Relaxed point defects in Co2Ge3S3 (R-3)

Each is one defect in a periodic cell, named by the atoms that it adds and removes. Nearby atoms may have rearranged, and its site needn't be the most stable one. Unless it was free, the lattice is the bulk crystal's, which may come from another functional.

One interstitial Ge atom (Co16Ge25S24, charge +2), relaxed in r2SCAN:
65
Lattice="-5.6518 -9.7892 0 -11.3036 0 0 0 -6.5261 -9.2514" pbc="T T T"
S -6.758 -11.37 -9.234
S -3.716 -9.98 -9.219
S -6.454 -8.021 -9.23
S -7.668 -14.164 -8.272
S -12.129 -9.267 -8.319
S -8.496 -5.886 -8.315
Co -5.663 -13.091 -8.176
Co -11.301 -13.047 -8.155
Co -2.81 -8.182 -8.163
Co -8.452 -8.136 -8.18
Ge -3.737 -11.86 -7.785
Ge -8.38 -10.394 -7.781
Ge -4.81 -7.124 -7.783
Ge -10.431 -8.212 -7.013
Ge -12.163 -11.335 -6.855
Ge -1.936 -6.46 -6.918
Ge -10.198 -4.924 -6.927
Ge -6.689 -4.859 -6.865
Ge -9.528 -13.104 -6.739
Ge -6.493 -12.475 -6.07
Ge -2.911 -9.193 -6.081
Ge -7.534 -7.731 -6.102
Co -14.14 -11.444 -5.69
Co -8.491 -11.398 -5.686
Co -11.295 -6.528 -5.671
Co -5.626 -6.519 -5.695
S -14.062 -13.68 -5.53
S -10.46 -10.303 -5.542
S -3.716 -5.342 -5.517
S -7.574 -9.614 -4.665
S -4.83 -11.558 -4.649
S -4.51 -8.204 -4.645
S -12.418 -8.112 -4.597
S -9.357 -6.714 -4.585
S -12.108 -4.762 -4.586
S -13.238 -10.96 -3.707
S -6.482 -5.943 -3.737
S -2.853 -2.62 -3.693
Co -5.641 -9.788 -3.57
Co -11.313 -9.787 -3.543
Co -8.453 -4.912 -3.548
Co -2.802 -4.869 -3.547
Ge -9.389 -8.603 -3.169
Ge -14.022 -7.128 -3.155
Ge -10.452 -3.859 -3.144
Ge -6.568 -8.011 -2.455
Ge -10.267 -11.468 -2.403
Ge -4.783 -4.854 -2.448
Ge -7.557 -3.138 -2.378
Ge -15.029 -9.903 -2.248
Ge -1.02 -1.607 -2.246
Ge -12.128 -9.194 -1.462
Ge -13.183 -4.464 -1.454
Ge -8.541 -5.897 -1.438
Co -8.424 -8.19 -1.051
Co -14.124 -8.131 -1.066
Co -11.268 -3.268 -1.064
Co -5.645 -3.259 -1.076
S -4.77 -7.033 -0.939
S -9.343 -2.09 -0.916
S -2.791 -0.668 -0.915
Ge -6.003 -8.969 -0.067
S -10.473 -8.283 -0.018
S -13.221 -6.338 -0.008
S -10.167 -4.949 -0.002

One interstitial Ge atom (Co16Ge25S24, charge +4), relaxed in r2SCAN:
65
Lattice="-5.6518 -9.7892 0 -11.3036 0 0 0 -6.5261 -9.2514" pbc="T T T"
S -13.226 -12.865 -9.181
S -6.452 -8.084 -9.191
S -7.57 -14.263 -8.35
S -12.118 -9.329 -8.332
Co -2.785 -8.217 -8.283
S -8.541 -5.951 -8.283
Co -11.3 -13.072 -8.178
Co -5.675 -13.074 -8.195
Co -8.472 -8.17 -8.174
Ge -3.766 -11.917 -7.815
Ge -8.387 -10.422 -7.811
Ge -4.781 -7.043 -7.848
Ge -1.53 -6.564 -7.402
Ge -15.878 -14.701 -6.998
Ge -10.434 -8.304 -6.977
Ge -9.41 -13.106 -6.891
Ge -6.744 -4.877 -6.901
Ge -12.147 -11.399 -6.826
Ge -3.226 -9.425 -6.419
Ge -6.483 -12.435 -6.115
Ge -7.587 -7.74 -6.098
Co -14.16 -11.484 -5.712
Co -8.487 -11.403 -5.7
Co -11.295 -6.532 -5.68
Co -5.674 -6.529 -5.71
S -10.475 -10.337 -5.517
S -8.439 -3.919 -5.547
S -4.027 -5.12 -5.394
Ge -2.604 -6.949 -5.137
S -4.716 -8.353 -4.961
S -12.097 -4.692 -4.676
S -4.838 -11.588 -4.631
S -7.584 -9.626 -4.648
S -9.297 -6.715 -4.634
S -11.981 -7.864 -4.023
S -13.258 -10.933 -3.732
S -6.502 -6.059 -3.684
S -2.816 -2.632 -3.684
Co -5.611 -9.767 -3.594
Co -8.449 -4.939 -3.565
Co -11.297 -9.822 -3.52
Co -2.793 -4.902 -3.547
Ge -9.326 -8.637 -3.175
Ge -10.432 -3.869 -3.151
Ge -13.579 -6.907 -2.629
Ge -4.818 -5.019 -2.375
Ge -7.546 -3.149 -2.42
Ge -4.598 -1.724 -2.402
Ge -15.008 -9.88 -2.254
Ge -6.652 -11.373 -2.248
Ge -6.485 -8.109 -2.239
Ge -8.559 -5.938 -1.474
Ge -12.138 -9.349 -1.364
Ge -13.177 -4.404 -1.417
Co -8.473 -8.203 -1.073
Co -11.253 -3.268 -1.077
Co -5.647 -3.294 -1.089
S -8.431 -10.44 -0.988
Co -14.115 -8.183 -0.955
S -4.801 -7.092 -0.913
S -9.34 -2.087 -0.934
S -10.476 -8.295 -0.041
S -10.168 -4.962 -0.026
S -6.781 -4.874 -0.008
S -3.729 -3.488 -0.042

One interstitial Ge atom (Co16Ge25S24, charge -2), relaxed in r2SCAN:
65
Lattice="-5.6518 -9.7892 0 -11.3036 0 0 0 -6.5261 -9.2514" pbc="T T T"
S -14.18 -15.66 -8.343
S -7.6 -14.232 -8.337
S -12.131 -9.272 -8.338
Co -11.299 -13.054 -8.18
Co -5.671 -13.077 -8.216
Co -2.782 -8.184 -8.206
Co -8.499 -8.104 -8.211
Ge -3.793 -11.826 -7.748
Ge -8.241 -10.332 -7.72
Ge -4.86 -7.332 -7.691
Ge -15.935 -14.722 -7.018
Ge -10.445 -8.211 -7.032
Ge -1.908 -6.438 -7.019
Ge -9.393 -13.146 -6.869
Ge -12.161 -11.373 -6.857
Ge -5.65 -9.792 -6.949
Ge -6.668 -4.862 -6.868
Ge -6.444 -12.262 -6.191
Ge -3.048 -9.249 -6.162
Ge -7.513 -7.752 -6.136
Co -14.105 -11.479 -5.675
Co -8.518 -11.4 -5.68
Co -11.306 -6.531 -5.707
Co -5.631 -6.508 -5.67
S -10.474 -10.313 -5.551
S -3.701 -5.353 -5.551
S -8.424 -3.923 -5.545
S -16.128 -11.607 -4.587
S -7.611 -9.584 -4.622
S -4.493 -8.199 -4.602
S -12.409 -8.099 -4.589
S -9.395 -6.7 -4.579
S -12.109 -4.789 -4.582
S -13.24 -10.962 -3.706
S -6.498 -6.005 -3.692
S -2.863 -2.634 -3.704
Co -11.313 -9.785 -3.553
Co -2.811 -4.887 -3.559
Co -5.647 -9.796 -3.536
Co -8.475 -4.924 -3.547
Ge -13.997 -7.138 -3.163
Ge -10.491 -3.899 -3.155
Ge -9.437 -8.552 -3.141
Ge -10.259 -11.458 -2.399
Ge -4.785 -4.959 -2.405
Ge -7.555 -3.16 -2.405
Ge -15.05 -9.898 -2.23
Ge -6.516 -8.098 -2.23
Ge -1.043 -1.6 -2.235
Ge -12.113 -9.157 -1.482
Ge -8.61 -5.92 -1.474
Ge -13.167 -4.507 -1.496
Co -8.491 -8.171 -1.078
Co -14.131 -8.133 -1.09
Co -11.292 -3.273 -1.083
Co -5.654 -3.262 -1.097
S -8.44 -10.424 -0.931
S -4.803 -7.052 -0.944
S -9.364 -2.096 -0.929
S -10.497 -8.268 -0.055
S -13.21 -6.358 -0.057
S -10.197 -4.96 -0.048
S -6.81 -4.861 -0.034
S -3.689 -3.473 -0.015
S -6.477 -1.448 -0.05

One interstitial Ge atom (Co16Ge25S24, charge -4), relaxed in r2SCAN:
65
Lattice="-5.6518 -9.7892 0 -11.3036 0 0 0 -6.5261 -9.2514" pbc="T T T"
S -14.166 -15.661 -8.35
S -7.624 -14.24 -8.343
S -12.129 -9.275 -8.335
Co -11.298 -13.055 -8.216
Co -5.703 -13.1 -8.228
Co -2.783 -8.194 -8.222
Co -8.474 -8.101 -8.218
Ge -4.035 -11.625 -7.684
Ge -8.031 -10.288 -7.68
Ge -4.871 -7.401 -7.694
Ge -15.931 -14.722 -7.04
Ge -10.422 -8.216 -7.03
Ge -1.915 -6.449 -7.029
Ge -12.311 -14.648 -6.893
Ge -9.4 -13.123 -6.903
Ge -12.201 -11.383 -6.903
Ge -5.635 -9.784 -6.941
Ge -6.477 -12.336 -6.156
Ge -3.142 -9.255 -6.166
Ge -7.399 -7.838 -6.157
Co -14.13 -11.475 -5.684
Co -8.511 -11.399 -5.685
Co -11.308 -6.527 -5.72
Co -5.617 -6.488 -5.676
S -14.084 -13.705 -5.577
S -10.477 -10.317 -5.596
S -3.691 -5.343 -5.586
S -4.853 -11.596 -4.593
S -7.631 -9.575 -4.572
S -12.414 -8.096 -4.595
S -9.395 -6.708 -4.594
S -12.107 -4.789 -4.585
S -4.474 -8.163 -4.543
S -13.254 -10.962 -3.726
S -6.502 -5.998 -3.712
S -2.868 -2.635 -3.714
Co -11.315 -9.788 -3.588
Co -8.479 -4.919 -3.58
Co -2.808 -4.885 -3.58
Co -5.646 -9.792 -3.506
Ge -9.426 -8.564 -3.165
Ge -14.002 -7.136 -3.165
Ge -10.481 -3.884 -3.158
Ge -10.273 -11.462 -2.44
Ge -4.786 -4.955 -2.441
Ge -7.55 -3.16 -2.447
Ge -15.057 -9.907 -2.213
Ge -6.507 -8.096 -2.214
Ge -1.036 -1.59 -2.219
Ge -12.115 -9.156 -1.515
Ge -8.626 -5.919 -1.502
Ge -13.169 -4.508 -1.506
Co -5.658 -3.263 -1.158
Co -8.493 -8.17 -1.094
Co -14.127 -8.144 -1.096
Co -11.291 -3.268 -1.09
S -8.446 -10.42 -0.941
S -4.793 -7.05 -0.939
S -9.349 -2.105 -0.927
S -10.5 -8.265 -0.097
S -13.194 -6.356 -0.107
S -10.197 -4.962 -0.086
S -6.833 -4.894 -0.113
S -3.66 -3.487 -0.105
S -6.462 -1.445 -0.086

One interstitial Ge atom (Co16Ge25S24, charge -1, atomic moments summing to 0.8 μB), loosely relaxed in r2SCAN:
65
Lattice="-5.6518 -9.7892 0 -11.3036 0 0 0 -6.5261 -9.2514" pbc="T T T"
S -7.598 -14.227 -8.34
S -12.129 -9.271 -8.338
S -8.525 -5.88 -8.337
Co -5.662 -13.076 -8.223
Co -11.3 -13.05 -8.177
Co -2.778 -8.187 -8.186
Co -8.48 -8.126 -8.199
Ge -3.739 -11.877 -7.79
Ge -8.389 -10.389 -7.789
Ge -4.863 -7.356 -7.67
Ge -15.937 -14.723 -7.019
Ge -5.653 -9.793 -6.953
Ge -10.447 -8.214 -7.033
Ge -1.907 -6.42 -7.024
Ge -9.395 -13.165 -6.864
Ge -12.157 -11.37 -6.855
Ge -6.666 -4.862 -6.867
Ge -6.439 -12.234 -6.214
Ge -2.91 -9.194 -6.097
Ge -7.562 -7.707 -6.095
Co -14.123 -11.457 -5.687
Co -8.524 -11.398 -5.701
Co -11.306 -6.535 -5.71
Co -5.639 -6.509 -5.663
S -14.079 -13.702 -5.551
S -10.477 -10.312 -5.549
S -3.703 -5.357 -5.547
S -4.827 -11.598 -4.601
S -7.605 -9.591 -4.633
S -4.497 -8.198 -4.602
S -12.413 -8.104 -4.601
S -9.392 -6.7 -4.591
S -12.108 -4.793 -4.578
S -13.243 -10.963 -3.704
S -6.498 -6 -3.687
S -2.862 -2.631 -3.714
Co -11.317 -9.782 -3.554
Co -8.476 -4.923 -3.551
Co -2.813 -4.885 -3.557
Co -5.648 -9.798 -3.542
Ge -14.013 -7.132 -3.155
Ge -10.492 -3.897 -3.161
Ge -9.431 -8.566 -3.139
Ge -10.254 -11.461 -2.399
Ge -4.788 -4.955 -2.404
Ge -7.554 -3.159 -2.404
Ge -15.051 -9.898 -2.231
Ge -6.513 -8.102 -2.231
Ge -1.047 -1.597 -2.235
Ge -12.113 -9.159 -1.475
Ge -8.592 -5.927 -1.483
Ge -13.172 -4.492 -1.497
Co -8.488 -8.173 -1.079
Co -14.13 -8.134 -1.086
Co -11.287 -3.276 -1.08
Co -5.654 -3.26 -1.091
S -8.44 -10.427 -0.922
S -4.804 -7.056 -0.948
S -9.361 -2.094 -0.93
S -10.497 -8.264 -0.06
S -13.213 -6.358 -0.046
S -10.192 -4.955 -0.036
S -6.805 -4.862 -0.033
S -3.695 -3.468 -0.001
S -6.474 -1.457 -0.036

One interstitial S atom (Co16Ge24S25, charge +2), relaxed in r2SCAN:
65
Lattice="-5.6518 -9.7892 0 -11.3036 0 0 0 -6.5261 -9.2514" pbc="T T T"
S -6.259 -15.358 -9.249
S -3.749 -9.998 -9.233
S -6.466 -8.004 -9.249
S -14.173 -15.659 -8.363
Co -5.744 -13.245 -8.329
S -12.144 -9.259 -8.339
Co -11.333 -13.029 -8.179
Co -2.843 -8.2 -8.191
Co -8.465 -8.123 -8.207
S -7.848 -14.053 -8.127
Ge -3.761 -11.905 -7.824
Ge -8.392 -10.385 -7.805
Ge -4.82 -7.122 -7.782
Ge -1.843 -6.435 -7.079
Ge -10.438 -8.207 -7.033
Ge -10.19 -4.957 -6.969
Ge -12.366 -14.644 -6.887
Ge -12.184 -11.312 -6.878
Ge -9.61 -13.069 -6.697
Ge -6.516 -12.506 -6.08
Ge -2.932 -9.181 -6.109
Ge -7.549 -7.716 -6.117
Co -14.168 -11.44 -5.722
Co -8.502 -11.365 -5.7
Co -11.291 -6.519 -5.691
Co -5.651 -6.505 -5.715
S -10.466 -10.273 -5.558
S -14.086 -13.678 -5.55
S -3.778 -5.282 -5.518
S -4.846 -11.547 -4.68
S -7.573 -9.59 -4.671
S -4.519 -8.182 -4.671
S -12.422 -8.099 -4.637
S -9.36 -6.714 -4.583
S -12.114 -4.753 -4.619
S -8.505 -12.38 -3.711
S -13.251 -10.937 -3.737
S -6.488 -5.91 -3.747
Co -11.31 -9.763 -3.56
Co -5.646 -9.78 -3.594
Co -8.475 -4.907 -3.559
Co -2.797 -4.832 -3.582
Ge -9.343 -8.614 -3.163
Ge -14.01 -7.092 -3.211
Ge -10.47 -3.85 -3.163
Ge -4.779 -4.842 -2.47
Ge -10.291 -11.461 -2.431
Ge -6.408 -7.996 -2.371
Ge -7.574 -3.114 -2.408
Ge -6.678 -11.371 -2.256
Ge -15.063 -9.869 -2.251
Ge -12.14 -9.175 -1.492
Ge -8.525 -5.909 -1.454
Ge -13.191 -4.445 -1.487
Co -14.131 -8.087 -1.109
S -4.702 -6.88 -1.101
Co -11.277 -3.252 -1.08
Co -5.666 -3.243 -1.1
Co -8.343 -8.228 -0.934
S -9.359 -2.063 -0.94
S -2.836 -0.711 -0.937
S -10.481 -8.282 -0.021
S -13.233 -6.324 -0.037
S -10.174 -4.946 -0.027
S -6.774 -4.852 -0.036

One interstitial S atom (Co16Ge24S25, charge +4), loosely relaxed in r2SCAN:
65
Lattice="-5.6518 -9.7892 0 -11.3036 0 0 0 -6.5261 -9.2514" pbc="T T T"
S -3.762 -9.974 -9.248
S -7.727 -14.112 -8.491
S -14.12 -15.652 -8.328
S -12.174 -9.251 -8.338
Co -5.707 -13.192 -8.206
Co -11.314 -13.024 -8.188
Co -2.899 -8.202 -8.182
Co -8.461 -8.122 -8.196
S -0.374 -5.72 -8.025
Ge -3.721 -11.863 -7.826
Ge -8.373 -10.382 -7.798
Ge -4.903 -7.12 -7.834
Ge -10.425 -8.302 -7.046
Ge -12.271 -14.642 -6.888
Ge -12.182 -11.303 -6.889
Ge -15.547 -14.527 -6.836
Ge -9.532 -13.064 -6.784
Ge -2.241 -6.632 -6.727
Ge -6.526 -12.483 -6.072
Ge -3.033 -9.232 -6.098
Ge -7.535 -7.736 -6.114
Co -11.324 -6.426 -5.884
Co -14.162 -11.44 -5.691
Co -8.51 -11.37 -5.703
Co -5.634 -6.523 -5.7
S -10.481 -10.286 -5.563
S -3.777 -5.305 -5.486
S -13.922 -13.588 -5.434
S -4.867 -11.545 -4.66
S -12.462 -8.063 -4.689
S -9.388 -6.664 -4.68
S -7.604 -9.583 -4.649
S -4.555 -8.206 -4.633
S -0.839 -4.718 -4.636
S -8.542 -12.387 -3.703
S -13.28 -10.913 -3.71
S -6.511 -6.007 -3.708
Co -11.347 -9.752 -3.593
Co -5.68 -9.783 -3.558
Co -8.469 -4.88 -3.574
Co -2.835 -4.85 -3.571
Ge -9.437 -8.564 -3.214
Ge -14.049 -7.099 -3.158
Ge -10.483 -3.821 -3.163
Ge -10.297 -11.443 -2.42
Ge -4.822 -4.93 -2.421
Ge -7.579 -3.102 -2.38
Ge -6.527 -8.084 -2.268
Ge -6.723 -11.354 -2.231
Ge -15.093 -9.875 -2.225
Ge -12.167 -9.16 -1.511
Ge -8.613 -5.876 -1.486
Ge -13.206 -4.441 -1.486
Co -8.522 -8.156 -1.085
Co -14.152 -8.109 -1.072
Co -5.669 -3.259 -1.084
Co -11.304 -3.241 -1.073
S -4.811 -7.027 -0.993
S -8.487 -10.411 -0.94
S -9.378 -2.065 -0.926
S -10.53 -8.278 -0.041
S -13.245 -6.316 -0.034
S -10.189 -4.912 -0.025
S -6.757 -4.841 -0.002
S -6.497 -1.491 -0.02

One interstitial S atom (Co16Ge24S25, charge -2), relaxed in r2SCAN:
65
Lattice="-5.6518 -9.7892 0 -11.3036 0 0 0 -6.5261 -9.2514" pbc="T T T"
S -14.161 -15.663 -8.358
S -7.62 -14.227 -8.359
S -12.13 -9.283 -8.356
Co -11.3 -13.055 -8.206
Co -5.707 -13.061 -8.207
Co -2.79 -8.208 -8.208
Co -8.452 -8.107 -8.209
Ge -4.069 -11.561 -7.656
Ge -8.002 -10.285 -7.67
Ge -4.899 -7.505 -7.664
Ge -15.915 -14.714 -7.056
Ge -10.43 -8.232 -7.06
Ge -1.911 -6.427 -7.06
S -5.654 -9.797 -6.978
Ge -12.312 -14.654 -6.901
Ge -9.413 -13.127 -6.895
Ge -12.192 -11.385 -6.901
Ge -6.495 -12.442 -6.092
Ge -2.92 -9.184 -6.084
Ge -7.544 -7.73 -6.085
Co -11.304 -6.531 -5.754
Co -14.146 -11.433 -5.686
Co -8.486 -11.4 -5.685
Co -5.639 -6.535 -5.684
S -14.087 -13.684 -5.594
S -10.467 -10.318 -5.594
S -3.708 -5.358 -5.591
S -4.836 -11.588 -4.583
S -7.618 -9.592 -4.585
S -4.502 -8.189 -4.579
S -12.418 -8.102 -4.632
S -9.388 -6.71 -4.626
S -12.106 -4.782 -4.626
S -13.242 -10.963 -3.722
S -6.5 -5.997 -3.713
S -2.869 -2.641 -3.717
Co -11.317 -9.784 -3.584
Co -8.479 -4.915 -3.589
Co -2.805 -4.889 -3.591
Co -5.653 -9.792 -3.508
Ge -9.41 -8.586 -3.175
Ge -14.039 -7.139 -3.178
Ge -10.469 -3.86 -3.174
Ge -10.268 -11.463 -2.44
Ge -4.782 -4.959 -2.447
Ge -7.545 -3.166 -2.449
Ge -15.062 -9.91 -2.208
Ge -6.502 -8.093 -2.21
Ge -1.048 -1.587 -2.214
Ge -12.113 -9.152 -1.495
Ge -8.626 -5.915 -1.496
Ge -13.168 -4.522 -1.497
Co -5.651 -3.27 -1.162
Co -8.491 -8.169 -1.099
Co -14.135 -8.143 -1.104
Co -11.29 -3.27 -1.101
S -8.455 -10.418 -0.932
S -4.796 -7.039 -0.931
S -9.354 -2.111 -0.926
S -10.502 -8.276 -0.078
S -13.205 -6.348 -0.09
S -10.188 -4.964 -0.074
S -6.81 -4.89 -0.104
S -3.667 -3.459 -0.096
S -6.478 -1.46 -0.095

Co in place of one Ge atom (Co17Ge23S24, charge +1, atomic moments summing to 2 μB), loosely relaxed in r2SCAN:
64
Lattice="-5.6518 -9.7892 0 -11.3036 0 0 0 -6.5261 -9.2514" pbc="T T T"
S -6.784 -11.408 -9.242
S -3.714 -9.963 -9.229
S -6.439 -8.025 -9.224
S -7.425 -14.442 -8.384
S -12.111 -9.276 -8.35
S -8.51 -5.904 -8.348
Co -11.308 -13.053 -8.16
Co -5.655 -13.082 -8.199
Co -8.452 -8.155 -8.203
Co -2.756 -8.147 -8.197
Ge -3.749 -11.847 -7.794
Ge -8.393 -10.418 -7.801
Ge -4.775 -7.072 -7.774
Ge -10.434 -8.228 -7.053
Ge -15.888 -14.74 -7.031
Ge -12.171 -11.338 -6.858
Co -2.18 -6.098 -6.859
Ge -6.723 -4.867 -6.872
Ge -9.563 -13.11 -6.715
Ge -6.511 -12.479 -6.126
Ge -2.892 -9.141 -6.091
Ge -7.547 -7.754 -6.113
Co -14.15 -11.423 -5.705
Co -8.495 -11.404 -5.691
Co -11.283 -6.551 -5.722
Co -5.664 -6.534 -5.701
S -14.083 -13.68 -5.55
S -10.469 -10.301 -5.55
S -3.816 -5.293 -5.464
S -4.851 -11.557 -4.668
S -12.151 -4.777 -4.661
S -7.577 -9.61 -4.648
S -4.527 -8.2 -4.648
S -12.434 -8.097 -4.632
S -9.363 -6.718 -4.636
S -13.254 -10.965 -3.715
S -6.508 -6.017 -3.698
S -2.861 -2.629 -3.692
Co -11.326 -9.789 -3.555
Co -5.645 -9.794 -3.558
Co -8.472 -4.93 -3.56
Co -2.827 -4.875 -3.535
Ge -9.409 -8.603 -3.169
Ge -14.039 -7.132 -3.161
Ge -10.461 -3.863 -3.191
Ge -10.271 -11.475 -2.401
Ge -4.802 -4.972 -2.379
Ge -7.551 -3.166 -2.404
Ge -15.049 -9.904 -2.241
Ge -6.495 -8.093 -2.249
Ge -1.024 -1.595 -2.249
Ge -12.13 -9.199 -1.46
Ge -8.553 -5.941 -1.46
Ge -13.186 -4.47 -1.465
Co -8.46 -8.207 -1.07
Co -14.129 -8.138 -1.078
Co -11.275 -3.278 -1.092
Co -5.653 -3.268 -1.077
S -8.432 -10.45 -0.962
S -4.795 -7.049 -0.947
S -9.342 -2.103 -0.94
S -10.467 -8.284 -0.011
S -13.237 -6.34 -0.01
S -10.172 -4.954 -0.018

Co in place of one Ge atom (Co17Ge23S24, charge +3), relaxed in r2SCAN:
64
Lattice="-5.6518 -9.7892 0 -11.3036 0 0 0 -6.5261 -9.2514" pbc="T T T"
S -6.78 -11.395 -9.247
S -3.699 -9.975 -9.243
S -6.416 -8.019 -9.219
S -12.11 -9.312 -8.347
S -8.491 -5.887 -8.346
S -7.585 -14.332 -8.231
Co -5.682 -13.076 -8.199
Co -11.301 -13.046 -8.18
Co -2.73 -8.161 -8.223
Co -8.43 -8.134 -8.209
Ge -3.737 -11.851 -7.803
Ge -8.37 -10.398 -7.803
Ge -4.731 -7.047 -7.786
Co -1.32 -6.468 -7.697
Ge -10.427 -8.252 -7.08
Ge -15.855 -14.701 -7.047
Ge -12.358 -14.635 -6.877
Ge -9.458 -13.135 -6.798
Ge -12.153 -11.364 -6.845
Ge -6.497 -12.456 -6.107
Ge -2.862 -9.134 -6.081
Ge -7.547 -7.716 -6.097
Co -11.329 -6.507 -5.798
Co -14.142 -11.438 -5.695
Co -8.487 -11.369 -5.698
Co -5.603 -6.497 -5.668
S -10.456 -10.286 -5.559
S -14.075 -13.688 -5.539
S -3.965 -5.14 -5.371
S -12.438 -8.103 -4.652
S -12.139 -4.765 -4.669
S -4.834 -11.562 -4.648
S -7.577 -9.581 -4.628
S -4.509 -8.194 -4.647
S -9.377 -6.714 -4.641
S -8.49 -12.389 -3.704
S -13.25 -10.961 -3.715
S -6.521 -6.056 -3.666
Co -11.327 -9.775 -3.571
Co -5.633 -9.783 -3.569
Co -8.465 -4.944 -3.559
Co -2.842 -4.864 -3.596
Ge -9.389 -8.6 -3.173
Ge -14.036 -7.14 -3.188
Ge -10.47 -3.873 -3.194
Ge -10.275 -11.478 -2.421
Ge -4.81 -4.996 -2.36
Ge -7.544 -3.162 -2.4
Ge -15.024 -9.916 -2.251
Ge -1.03 -1.602 -2.263
Ge -6.493 -8.097 -2.225
Ge -12.121 -9.215 -1.452
Ge -13.205 -4.46 -1.469
Ge -8.543 -5.934 -1.438
Co -14.127 -8.131 -1.073
Co -11.265 -3.274 -1.086
Co -5.64 -3.265 -1.08
S -8.438 -10.45 -0.969
Co -8.464 -8.219 -1.021
S -4.795 -7.053 -0.937
S -9.321 -2.104 -0.945
S -10.473 -8.295 0
S -13.237 -6.329 -0.018
S -10.163 -4.944 -0.014

Co in place of one Ge atom (Co17Ge23S24, charge -1, atomic moments summing to 1.9 μB), loosely relaxed in r2SCAN:
64
Lattice="-5.6518 -9.7892 0 -11.3036 0 0 0 -6.5261 -9.2514" pbc="T T T"
S -3.772 -9.961 -9.198
S -6.463 -8.018 -9.237
S -12.161 -9.291 -8.356
S -14.161 -15.671 -8.339
S -7.599 -14.227 -8.347
Co -11.3 -13.052 -8.169
Co -5.669 -13.054 -8.187
Co -2.827 -8.161 -8.163
Co -8.448 -8.139 -8.179
Ge -3.75 -11.855 -7.802
Ge -8.398 -10.4 -7.809
Ge -4.818 -7.111 -7.78
Ge -10.44 -8.232 -7.051
Ge -15.907 -14.728 -7.042
Ge -1.886 -6.415 -7.036
Ge -12.347 -14.632 -6.868
Ge -9.406 -13.159 -6.87
Ge -12.175 -11.371 -6.869
Ge -6.49 -12.452 -6.113
Ge -2.927 -9.178 -6.084
Ge -7.543 -7.727 -6.091
Co -14.148 -11.438 -5.703
Co -8.49 -11.399 -5.717
Co -11.286 -6.538 -5.739
Co -5.641 -6.525 -5.703
S -14.095 -13.689 -5.552
S -10.471 -10.317 -5.563
S -3.701 -5.359 -5.571
S -4.847 -11.557 -4.654
S -12.08 -4.76 -4.654
S -7.588 -9.608 -4.648
S -4.528 -8.205 -4.629
S -12.42 -8.104 -4.623
S -9.362 -6.715 -4.616
S -13.255 -10.961 -3.719
S -6.467 -5.985 -3.693
S -2.861 -2.629 -3.705
Co -11.318 -9.788 -3.559
Co -8.469 -4.918 -3.558
Co -2.759 -4.86 -3.591
Co -5.666 -9.8 -3.543
Ge -9.407 -8.593 -3.167
Ge -10.487 -3.882 -3.152
Ge -13.994 -7.102 -3.131
Ge -10.271 -11.468 -2.396
Ge -4.726 -4.938 -2.37
Ge -7.553 -3.151 -2.408
Ge -15.069 -9.905 -2.232
Ge -6.508 -8.101 -2.233
Ge -1.066 -1.638 -2.244
Ge -12.149 -9.19 -1.479
Ge -8.569 -5.923 -1.472
Co -2.058 -4.352 -1.199
Co -14.149 -8.151 -1.085
Co -8.493 -8.179 -1.081
Co -5.672 -3.259 -1.095
Co -11.243 -3.236 -1.091
S -8.447 -10.436 -0.924
S -4.813 -7.058 -0.93
S -9.327 -2.083 -0.923
S -10.499 -8.285 -0.031
S -13.265 -6.287 -0.047
S -10.184 -4.944 -0.035
S -6.781 -4.847 -0.005

Co in place of one Ge atom (Co17Ge23S24, charge -3, atomic moments summing to 2 μB), loosely relaxed in r2SCAN:
64
Lattice="-5.6518 -9.7892 0 -11.3036 0 0 0 -6.5261 -9.2514" pbc="T T T"
S -6.773 -11.368 -9.248
S -3.743 -9.975 -9.213
S -6.464 -8.012 -9.231
S -12.161 -9.313 -8.388
S -14.164 -15.66 -8.336
S -7.597 -14.231 -8.348
Co -5.667 -13.054 -8.182
Co -11.302 -13.043 -8.166
Co -2.827 -8.17 -8.172
Co -8.45 -8.129 -8.174
Ge -3.735 -11.866 -7.817
Ge -8.396 -10.396 -7.796
Ge -4.813 -7.12 -7.777
Ge -10.466 -8.23 -7.063
Ge -15.923 -14.728 -7.032
Ge -1.907 -6.418 -7.033
Ge -12.347 -14.626 -6.868
Ge -9.414 -13.159 -6.868
Ge -12.183 -11.361 -6.879
Ge -6.489 -12.468 -6.099
Ge -2.942 -9.191 -6.104
Ge -7.556 -7.726 -6.082
Co -14.151 -11.441 -5.703
Co -8.488 -11.405 -5.71
Co -11.298 -6.535 -5.733
Co -5.651 -6.533 -5.713
S -10.471 -10.326 -5.559
S -3.717 -5.355 -5.591
S -14.095 -13.691 -5.54
S -4.849 -11.559 -4.653
S -7.59 -9.618 -4.639
S -4.533 -8.215 -4.649
S -12.424 -8.109 -4.62
S -9.372 -6.716 -4.613
S -12.113 -4.773 -4.617
S -13.254 -10.96 -3.719
S -6.463 -6 -3.679
Co -2.822 -4.878 -3.674
S -2.86 -2.664 -3.698
Co -11.315 -9.793 -3.554
Co -5.657 -9.802 -3.541
Co -8.472 -4.923 -3.545
Ge -9.405 -8.6 -3.167
Ge -13.987 -7.055 -3.125
Ge -10.502 -3.907 -3.106
Ge -7.55 -3.153 -2.398
Ge -4.613 -1.697 -2.403
Ge -4.635 -4.909 -2.33
Ge -15.064 -9.885 -2.226
Ge -6.501 -8.095 -2.24
Ge -1.028 -1.655 -2.219
Ge -12.146 -9.177 -1.481
Ge -8.564 -5.92 -1.467
Co -2.109 -4.37 -1.321
Co -8.492 -8.175 -1.086
Co -14.137 -8.131 -1.08
Co -11.193 -3.211 -1.057
Co -5.668 -3.248 -1.078
S -8.438 -10.439 -0.927
S -4.81 -7.065 -0.925
S -9.314 -2.06 -0.922
S -13.257 -6.236 -0.067
S -10.502 -8.274 -0.029
S -10.184 -4.933 -0.028
